Relaxed structures: P-3m1 CaCd2P2(0001) on P63mc CdSe(0001)A

4 cells of CaCd2P2(0001) on 4 of CdSe(0001)A, with [1-210] along [11-20]; the film is strained by +1.2% and +1.2% in the plane and −0.8% along its normal. The learned potential PET-MAD placed the film on the substrate, for up to three pairs of terminations. DFT then relaxed up to 6 Å on each side of the interface, with the rest of the substrate held and the rest of the film rigid, and the same atoms of each slab alone.

The interface (16 Ca, 60 Cd, 32 P and 28 Se atoms), relaxed in r2SCAN+rVV10:
136
Lattice="8.6569 0 0 -4.3285 7.4971 0 0 0 64" pbc="T T F"
Cd 6.493 3.735 6.794
Se 2.168 1.248 7.588
Se 6.497 1.343 7.823
Se -0.092 4.949 7.809
Se 4.42 4.94 7.829
Cd 2.167 6.235 8.489
Cd 0.19 2.4 8.791
Cd 4.155 2.378 8.793
Cd -2.165 6.456 8.792
Se 2.164 6.247 11.208
Se 0.008 2.495 11.411
Se 4.32 2.494 11.413
Se -2.165 6.257 11.414
Cd 2.164 1.25 12.218
Cd 6.493 1.25 12.218
Cd 0 4.998 12.218
Cd 4.329 4.998 12.218
Se 2.164 1.25 14.87
Se 6.493 1.25 14.87
Se 0 4.998 14.87
Se 4.329 4.998 14.87
Cd 0 2.499 15.742
Cd 4.329 2.499 15.742
Cd -2.164 6.248 15.742
Cd 2.164 6.248 15.742
Se 0 2.499 18.395
Se 4.329 2.499 18.395
Se -2.164 6.248 18.395
Se 2.164 6.248 18.395
Cd 2.164 1.25 19.267
Cd 6.493 1.25 19.267
Cd 0 4.998 19.267
Cd 4.329 4.998 19.267
Se 2.164 1.25 21.919
Se 6.493 1.25 21.919
Se 0 4.998 21.919
Se 4.329 4.998 21.919
Cd 0 2.499 22.791
Cd 4.329 2.499 22.791
Cd -2.164 6.248 22.791
Cd 2.164 6.248 22.791
Se -0.023 2.518 25.436
Se 4.332 2.516 25.436
Se -2.172 6.248 25.436
Se 2.16 6.258 25.41
Cd 2.152 1.265 26.24
Cd 6.482 1.245 26.311
Cd 0.004 5.019 26.305
Cd 4.312 5.014 26.312
Se 6.457 1.075 28.942
Se 2.13 1.289 28.901
Se 0.141 5.142 28.937
Se 4.092 5.15 28.939
Cd -0.151 2.604 29.574
Cd 4.414 2.612 29.575
Cd -2.208 6.149 29.573
Cd 6.464 1.154 31.729
Cd 0.098 5.119 31.721
Cd 4.177 5.115 31.726
Cd 2.135 1.295 31.813
P -0.048 2.558 32.359
P 4.325 2.555 32.364
P -2.187 6.266 32.363
P 2.14 6.293 32.669
Ca -2.193 3.798 34.107
Ca 4.307 0.044 34.175
Ca 8.622 0.044 34.175
Ca 2.135 3.804 34.175
P 2.132 1.301 35.802
P 6.46 1.31 35.818
P -0.04 5.044 35.817
P 4.303 5.044 35.818
Cd -0.029 2.548 36.653
Cd 4.3 2.548 36.653
Cd -2.193 6.296 36.653
Cd 2.136 6.296 36.653
Cd 2.136 1.298 38.581
Cd 6.464 1.298 38.581
Cd -0.029 5.047 38.581
Cd 4.3 5.047 38.581
P -0.029 2.548 39.425
P 4.3 2.548 39.425
P -2.193 6.296 39.425
P 2.135 6.296 39.425
Ca -0.029 0.049 41.095
Ca 4.3 0.049 41.095
Ca -2.193 3.797 41.095
Ca 2.136 3.797 41.095
P 2.136 1.298 42.766
P 6.464 1.298 42.766
P -0.029 5.047 42.766
P 4.3 5.047 42.766
Cd -0.029 2.548 43.61
Cd 4.3 2.548 43.61
Cd -2.193 6.296 43.61
Cd 2.136 6.296 43.61
Cd 2.136 1.298 45.538
Cd 6.464 1.298 45.538
Cd -0.029 5.047 45.538
Cd 4.3 5.047 45.538
P -0.029 2.548 46.382
P 4.3 2.548 46.382
P -2.193 6.296 46.382
P 2.135 6.296 46.382
Ca -0.029 0.049 48.052
Ca 4.3 0.049 48.052
Ca -2.193 3.797 48.052
Ca 2.136 3.797 48.052
P 2.136 1.298 49.723
P 6.464 1.298 49.723
P -0.029 5.047 49.723
P 4.3 5.047 49.723
Cd -0.029 2.548 50.567
Cd 4.3 2.548 50.567
Cd -2.193 6.296 50.567
Cd 2.136 6.296 50.567
Cd 2.136 1.298 52.495
Cd 6.464 1.298 52.495
Cd -0.029 5.047 52.495
Cd 4.3 5.047 52.495
P -0.029 2.548 53.317
P 4.3 2.548 53.317
P -2.193 6.297 53.317
P 2.135 6.297 53.317
Ca 4.298 0.051 54.962
Ca 8.627 0.051 54.962
Ca 2.134 3.799 54.962
Ca 6.462 3.799 54.962
P 2.132 1.296 56.736
P 6.46 1.296 56.736
P -0.032 5.044 56.736
P 4.296 5.044 56.736
Cd -0.032 2.547 57.246
Cd 4.296 2.547 57.246
Cd -2.196 6.295 57.246
Cd 2.132 6.295 57.246

The strained slab of P-3m1 CaCd2P2(0001) alone (16 Ca, 32 Cd and 32 P atoms), relaxed in r2SCAN+rVV10:
80
Lattice="8.6569 0 0 -4.3285 7.4971 0 0 0 38.4" pbc="T T F"
Cd 2.135 1.302 6.493
Cd 6.464 1.302 6.493
Cd -0.028 5.051 6.493
Cd 4.3 5.051 6.494
P -0.025 2.55 7.026
P 4.304 2.55 7.026
P -2.189 6.298 7.026
P 2.14 6.298 7.026
Ca -0.029 0.053 8.787
Ca 4.3 0.053 8.787
Ca -2.192 3.801 8.787
Ca 2.136 3.801 8.787
P 2.132 1.304 10.45
P 6.46 1.304 10.45
P -0.032 5.053 10.45
P 4.296 5.052 10.45
Cd -0.028 2.551 11.28
Cd 4.301 2.551 11.28
Cd -2.192 6.3 11.28
Cd 2.136 6.3 11.28
Cd 2.136 1.301 13.208
Cd 6.465 1.301 13.208
Cd -0.028 5.05 13.208
Cd 4.3 5.05 13.208
P -0.028 2.551 14.052
P 4.3 2.551 14.052
P -2.192 6.3 14.052
P 2.136 6.3 14.052
Ca -0.028 0.052 15.723
Ca 4.3 0.052 15.723
Ca -2.192 3.801 15.723
Ca 2.136 3.801 15.723
P 2.136 1.302 17.393
P 6.465 1.302 17.393
P -0.028 5.05 17.393
P 4.301 5.05 17.393
Cd -0.028 2.551 18.237
Cd 4.301 2.551 18.237
Cd -2.192 6.3 18.237
Cd 2.136 6.3 18.237
Cd 2.136 1.301 20.165
Cd 6.465 1.301 20.165
Cd -0.028 5.05 20.165
Cd 4.3 5.05 20.165
P -0.028 2.551 21.009
P 4.3 2.551 21.009
P -2.192 6.3 21.009
P 2.136 6.3 21.009
Ca -0.028 0.052 22.68
Ca 4.3 0.052 22.68
Ca -2.192 3.801 22.68
Ca 2.136 3.801 22.68
P 2.136 1.302 24.35
P 6.465 1.302 24.35
P -0.028 5.05 24.35
P 4.301 5.05 24.35
Cd -0.028 2.551 25.194
Cd 4.301 2.551 25.194
Cd -2.192 6.3 25.194
Cd 2.136 6.3 25.194
Cd 2.136 1.301 27.122
Cd 6.465 1.301 27.122
Cd -0.028 5.05 27.122
Cd 4.3 5.05 27.122
P -0.028 2.552 27.944
P 4.3 2.552 27.944
P -2.192 6.3 27.944
P 2.136 6.3 27.944
Ca -0.03 0.054 29.589
Ca 4.299 0.054 29.589
Ca -2.194 3.803 29.589
Ca 2.134 3.803 29.589
P 2.133 1.299 31.363
P 6.461 1.299 31.363
P -0.032 5.048 31.363
P 4.297 5.048 31.363
Cd -0.032 2.55 31.873
Cd 4.297 2.55 31.873
Cd -2.196 6.299 31.873
Cd 2.133 6.299 31.873

The interface (16 Ca, 60 Cd, 32 P and 28 Se atoms), relaxed in r2SCAN+rVV10:
136
Lattice="8.6569 0 0 -4.3285 7.4971 0 0 0 64" pbc="T T F"
Se 2.164 1.189 6.953
Se -0.056 5.033 6.956
Se 4.388 5.036 6.957
Cd 0.44 2.755 8.037
Cd 3.894 2.754 8.031
Cd 2.164 5.75 8.03
Cd -2.161 6.254 8.042
Se -0.002 2.505 10.63
Se 4.327 2.504 10.627
Se 2.164 6.253 10.625
Se -2.165 6.254 10.7
Cd 2.163 1.253 11.52
Cd 6.491 1.254 11.513
Cd -0.002 5.006 11.519
Cd 4.331 5.004 11.519
Se 2.164 1.25 14.169
Se 6.493 1.25 14.169
Se 0 4.998 14.169
Se 4.329 4.998 14.169
Cd 0 2.499 15.04
Cd 4.329 2.499 15.04
Cd -2.164 6.248 15.04
Cd 2.164 6.248 15.04
Se 0 2.499 17.693
Se 4.329 2.499 17.693
Se -2.164 6.248 17.693
Se 2.164 6.248 17.693
Cd 2.164 1.25 18.565
Cd 6.493 1.25 18.565
Cd 0 4.998 18.565
Cd 4.329 4.998 18.565
Se 2.164 1.25 21.217
Se 6.493 1.25 21.217
Se 0 4.998 21.217
Se 4.329 4.998 21.217
Cd 0 2.499 22.089
Cd 4.329 2.499 22.089
Cd -2.164 6.248 22.089
Cd 2.164 6.248 22.089
Se 0 2.499 24.742
Se 4.329 2.499 24.742
Se -2.164 6.248 24.742
Se 2.164 6.248 24.742
Cd 2.184 1.232 25.49
Cd -0.007 5.03 25.502
Cd 6.459 1.233 25.738
Cd 4.338 5.007 25.676
Se 2.314 1.025 28.072
Se -0.099 5.207 28.089
Se 4.363 5.025 28.351
Se 6.49 1.247 28.524
Cd 0.133 2.55 28.521
Cd 4.18 2.515 29.36
Cd 2.107 6.107 29.391
Cd -2.174 6.224 29.393
Se 1.714 3.449 30.381
Cd 6.654 1.347 31.699
Cd 4.235 4.926 31.793
Cd 2.006 1.294 31.879
Cd -0.02 4.814 31.865
P -2.18 6.22 32.058
P 2.148 6.351 32.291
P 4.416 2.419 32.355
P -0.116 2.423 32.982
Ca 0.015 7.496 34.091
Ca 2.134 3.712 34.178
Ca 6.407 3.667 34.228
Ca 4.22 7.45 34.223
P 2.119 1.2 35.837
P -0.06 4.979 35.836
P 4.265 4.96 35.834
P 6.414 1.199 35.904
Cd -0.06 2.456 36.686
Cd 4.268 2.456 36.686
Cd -2.224 6.205 36.686
Cd 2.104 6.205 36.686
Cd 2.104 1.207 38.613
Cd 6.433 1.207 38.613
Cd -0.06 4.955 38.613
Cd 4.268 4.955 38.613
P -0.06 2.456 39.458
P 4.268 2.456 39.458
P -2.224 6.205 39.458
P 2.104 6.205 39.458
Ca 2.104 3.706 41.128
Ca 6.433 3.706 41.128
Ca -0.06 7.454 41.128
Ca 4.268 7.454 41.128
P 2.104 1.207 42.798
P 6.433 1.207 42.798
P -0.06 4.955 42.798
P 4.268 4.955 42.798
Cd -0.06 2.456 43.643
Cd 4.268 2.456 43.643
Cd -2.224 6.205 43.643
Cd 2.104 6.205 43.643
Cd 2.104 1.207 45.57
Cd 6.433 1.207 45.57
Cd -0.06 4.955 45.57
Cd 4.268 4.955 45.57
P -0.06 2.456 46.415
P 4.268 2.456 46.415
P -2.224 6.205 46.415
P 2.104 6.205 46.415
Ca 2.104 3.706 48.085
Ca 6.433 3.706 48.085
Ca -0.06 7.454 48.085
Ca 4.268 7.454 48.085
P 2.104 1.207 49.755
P 6.433 1.207 49.755
P -0.06 4.955 49.755
P 4.268 4.955 49.755
Cd -0.06 2.456 50.6
Cd 4.268 2.456 50.6
Cd -2.224 6.205 50.6
Cd 2.104 6.205 50.6
Cd 2.104 1.207 52.527
Cd 6.433 1.207 52.527
Cd -0.06 4.955 52.527
Cd 4.268 4.955 52.527
P -0.06 2.457 53.35
P 4.268 2.457 53.35
P -2.225 6.205 53.35
P 2.104 6.205 53.35
Ca 2.102 3.708 54.994
Ca 6.431 3.708 54.994
Ca -0.062 7.457 54.994
Ca 4.267 7.457 54.994
P 2.1 1.204 56.769
P 6.429 1.204 56.769
P -0.064 4.953 56.769
P 4.265 4.953 56.769
Cd -0.064 2.455 57.278
Cd 4.265 2.455 57.278
Cd -2.228 6.204 57.278
Cd 2.1 6.204 57.278
